Relaxed structures: Pm-3m MgAg(110) on I4/m Hf5Te4(100)

8 cells of MgAg(110) on 3 of Hf5Te4(100), with [1-1-1] along [01-1]; the film is strained by −0.5% and −0.6% in the plane and +0.5% along its normal. The learned potential PET-MAD placed the film on the substrate, for up to three pairs of terminations. DFT then relaxed up to 6 Å on each side of the interface, with the rest of the substrate held and the rest of the film rigid, and the same atoms of each slab alone.

The interface (40 Ag, 45 Hf, 40 Mg and 36 Te atoms), relaxed in r2SCAN+rVV10:
161
Lattice="3.7734 10.664 0 -11.3203 0 0 0 0 40.96" pbc="T T F"
Te -7.546 0.591 6.527
Te -3.773 0.591 6.527
Te 0.001 0.591 6.527
Hf -5.661 9.455 7.774
Hf -1.888 9.455 7.774
Hf 1.885 9.455 7.774
Hf -9.434 1.829 8.357
Hf -5.661 1.829 8.357
Hf -1.887 1.829 8.357
Te -7.546 7.634 8.989
Te -3.773 7.634 8.989
Te 0.001 7.634 8.989
Hf -7.549 0.004 9.668
Hf -3.776 0.004 9.668
Hf -0.002 0.004 9.668
Te -7.547 3.125 10.114
Te -3.773 3.125 10.114
Te 0 3.125 10.114
Hf -5.659 8.607 11.016
Hf -1.886 8.607 11.016
Hf 1.888 8.607 11.016
Hf -9.432 1.445 11.623
Hf -5.659 1.445 11.623
Hf -1.885 1.445 11.623
Te -5.66 5.873 11.923
Te -1.887 5.873 11.923
Te 1.887 5.873 11.923
Te -7.547 10.116 12.651
Te -3.773 10.116 12.651
Te 0 10.116 12.651
Hf -7.547 3.924 12.919
Hf -3.773 3.924 12.919
Hf 0 3.924 12.919
Hf -7.547 7.357 13.536
Hf -3.773 7.357 13.536
Hf 0 7.357 13.536
Te -9.434 2.293 14.396
Te -5.66 2.293 14.396
Te -1.887 2.293 14.396
Hf -5.66 5.332 14.944
Hf -1.887 5.332 14.944
Hf 1.887 5.332 14.944
Te -5.66 8.371 15.492
Te -1.887 8.371 15.492
Te 1.887 8.371 15.492
Hf -7.547 3.307 16.352
Hf -3.773 3.307 16.352
Hf 0 3.307 16.352
Hf -7.547 6.74 16.969
Hf -3.773 6.74 16.969
Hf 0 6.74 16.969
Te -7.547 0.548 17.237
Te -3.773 0.548 17.237
Te 0 0.548 17.237
Te -5.659 4.779 17.95
Te -1.883 4.792 17.949
Te -9.433 4.789 17.973
Hf -5.667 9.228 18.251
Hf -1.884 9.223 18.273
Hf 1.906 9.225 18.285
Hf -5.664 2.058 18.844
Hf -1.867 2.067 18.838
Hf -9.434 2.067 18.88
Te -7.495 7.496 19.703
Te -3.803 7.527 19.698
Te 0.01 7.554 19.772
Hf -3.754 0.029 20.24
Hf -7.573 0.07 20.209
Hf -11.285 0.077 20.253
Te -3.752 3.118 20.775
Te -7.464 3.073 20.925
Te -0.061 3.105 20.9
Hf -5.65 8.741 21.523
Hf 2.05 8.745 21.475
Hf -2.012 8.755 21.475
Hf -5.395 1.439 22.377
Hf -2.06 1.486 22.432
Hf -9.457 1.685 22.406
Te 0.024 9.8 23.097
Te -3.792 10.299 23.08
Te -7.499 10.222 23.17
Ag -2.872 3.252 24.703
Mg -0.033 3.344 24.708
Mg -7.717 5.832 24.842
Ag -8.599 3.184 24.91
Mg -2.025 5.861 24.894
Mg -5.702 3.358 24.98
Ag -4.877 5.953 25.131
Mg 1.89 8.59 25.145
Ag 0.838 5.959 25.193
Ag -6.566 8.326 25.183
Mg -3.78 8.458 25.19
Mg -3.918 0.83 25.292
Ag -0.994 8.383 25.336
Mg -9.552 0.632 25.359
Ag -6.685 0.864 25.371
Ag -1.139 0.882 25.378
Ag -6.693 4.624 27.332
Mg -3.835 4.591 27.337
Ag -0.993 4.617 27.314
Ag 0.688 2.023 27.443
Mg -9.496 4.579 27.39
Ag -8.478 7.222 27.369
Ag -2.819 7.221 27.439
Ag -4.713 9.923 27.427
Ag 0.886 9.959 27.394
Mg -7.746 2.014 27.526
Ag -4.93 2.002 27.524
Mg -2.091 2.037 27.522
Mg -5.672 7.258 27.503
Mg 0.01 7.255 27.537
Mg -7.598 9.926 27.457
Mg -1.937 9.946 27.475
Mg -9.516 0.623 29.767
Ag -6.686 0.623 29.767
Mg -3.856 0.623 29.767
Ag -1.026 0.623 29.767
Ag -8.572 3.289 29.767
Mg -5.742 3.289 29.767
Ag -2.912 3.289 29.767
Mg -0.082 3.289 29.767
Mg -7.629 5.955 29.767
Ag -4.799 5.955 29.767
Mg -1.969 5.955 29.767
Ag 0.861 5.955 29.767
Ag -6.686 8.621 29.767
Mg -3.856 8.621 29.767
Ag -1.026 8.621 29.767
Mg 1.805 8.621 29.767
Mg -7.627 1.956 32.038
Mg -1.967 1.956 32.038
Mg -9.514 4.622 32.038
Mg -3.853 4.622 32.038
Mg -5.74 7.288 32.038
Mg -0.08 7.288 32.038
Mg -7.627 9.954 32.038
Mg -1.967 9.954 32.038
Ag -10.456 1.959 32.118
Ag -4.796 1.959 32.118
Ag -6.683 4.625 32.118
Ag -1.023 4.625 32.118
Ag -8.57 7.291 32.118
Ag -2.909 7.291 32.118
Ag -4.796 9.957 32.118
Ag 0.864 9.957 32.118
Ag -6.678 0.627 34.264
Ag -1.018 0.627 34.264
Ag -8.565 3.293 34.264
Ag -2.905 3.293 34.264
Ag -4.792 5.959 34.264
Ag 0.869 5.959 34.264
Ag -6.678 8.625 34.264
Ag -1.018 8.625 34.264
Mg -9.51 0.626 34.491
Mg -3.85 0.626 34.491
Mg -5.737 3.292 34.491
Mg -0.076 3.292 34.491
Mg -7.623 5.958 34.491
Mg -1.963 5.958 34.491
Mg -3.85 8.624 34.491
Mg 1.81 8.624 34.491

The strained slab of Pm-3m MgAg(110) alone (40 Ag and 40 Mg atoms), relaxed in r2SCAN+rVV10:
80
Lattice="3.7734 10.664 0 -11.3203 0 0 0 0 23.04" pbc="T T F"
Mg -9.494 0.625 6.789
Mg -3.833 0.625 6.789
Mg -5.72 3.292 6.789
Mg -0.06 3.292 6.789
Mg -7.607 5.958 6.789
Mg -1.947 5.958 6.789
Mg -3.834 8.624 6.789
Mg 1.827 8.624 6.789
Ag -6.662 0.626 7.034
Ag -1.002 0.626 7.034
Ag -8.549 3.292 7.034
Ag -2.889 3.292 7.034
Ag -4.776 5.958 7.034
Ag 0.885 5.958 7.034
Ag -6.662 8.624 7.034
Ag -1.002 8.624 7.034
Ag -10.44 1.958 9.161
Ag -4.78 1.958 9.161
Ag -6.667 4.624 9.161
Ag -1.007 4.624 9.161
Ag -8.553 7.29 9.161
Ag -2.893 7.29 9.161
Ag -4.78 9.956 9.161
Ag 0.88 9.956 9.161
Mg -7.61 1.956 9.258
Mg -1.95 1.956 9.258
Mg -9.497 4.622 9.258
Mg -3.837 4.622 9.258
Mg -5.723 7.287 9.258
Mg -0.063 7.287 9.258
Mg -7.61 9.954 9.258
Mg -1.95 9.954 9.258
Mg -9.502 0.62 11.527
Ag -6.672 0.62 11.527
Mg -3.842 0.62 11.527
Ag -1.012 0.62 11.527
Ag -8.559 3.286 11.527
Mg -5.729 3.286 11.527
Ag -2.898 3.286 11.527
Mg -0.068 3.286 11.527
Mg -7.615 5.952 11.527
Ag -4.785 5.952 11.527
Mg -1.955 5.952 11.527
Ag 0.875 5.952 11.527
Ag -6.672 8.618 11.527
Mg -3.842 8.618 11.527
Ag -1.012 8.618 11.527
Mg 1.818 8.618 11.527
Mg -7.613 1.953 13.799
Mg -1.953 1.953 13.799
Mg -9.5 4.619 13.799
Mg -3.84 4.619 13.799
Mg -5.726 7.285 13.799
Mg -0.066 7.285 13.799
Mg -7.613 9.951 13.799
Mg -1.953 9.951 13.799
Ag -10.443 1.957 13.878
Ag -4.782 1.957 13.878
Ag -6.669 4.623 13.878
Ag -1.009 4.623 13.878
Ag -8.556 7.289 13.878
Ag -2.896 7.289 13.878
Ag -4.782 9.955 13.878
Ag 0.878 9.955 13.878
Ag -6.664 0.625 16.025
Ag -1.004 0.625 16.025
Ag -8.551 3.291 16.025
Ag -2.891 3.291 16.025
Ag -4.778 5.957 16.025
Ag 0.882 5.957 16.025
Ag -6.665 8.623 16.025
Ag -1.004 8.623 16.025
Mg -9.496 0.624 16.251
Mg -3.836 0.624 16.251
Mg -5.723 3.29 16.251
Mg -0.062 3.29 16.251
Mg -7.609 5.956 16.251
Mg -1.949 5.956 16.251
Mg -3.836 8.622 16.251
Mg 1.824 8.622 16.251
